Relaxed surfaces of Ac2O2S (P-3m1)

Miller indices refer to the conventional cell with roughly a = 4.2 Å, c = 7.2 Å. A slab's termination, or an adsorbate's site, needn't be the most stable one. Unless it was free, the lattice is the bulk crystal's, which may come from another functional.

A (01-11) slab (10 Ac, 10 O and 5 S atoms), relaxed in r2SCAN:
25
Lattice="4.212 0 0 -2.106 8.0751 0 0 0 30.7288" pbc="T T F"
O 2.106 4.521 8.172
Ac 0 5.651 8.7
S 0 0.018 8.785
Ac 2.106 2.335 9.135
O 0 3.431 9.91
O 0 6.208 11.128
Ac 2.106 7.365 11.889
S 2.106 1.645 12.113
Ac 0 3.992 12.32
O 2.106 5.153 13.071
O 2.106 7.876 14.396
Ac 2.106 0.937 15.187
S 0 3.295 15.364
Ac 2.106 5.654 15.542
O 0 6.79 16.333
O 2.106 1.438 17.658
Ac 0 2.599 18.409
S 2.106 4.946 18.616
Ac 0 7.301 18.84
O 0 0.383 19.601
O 0 3.16 20.818
Ac 2.106 4.256 21.594
S 0 6.573 21.944
Ac 0 0.94 22.029
O 2.106 2.07 22.557
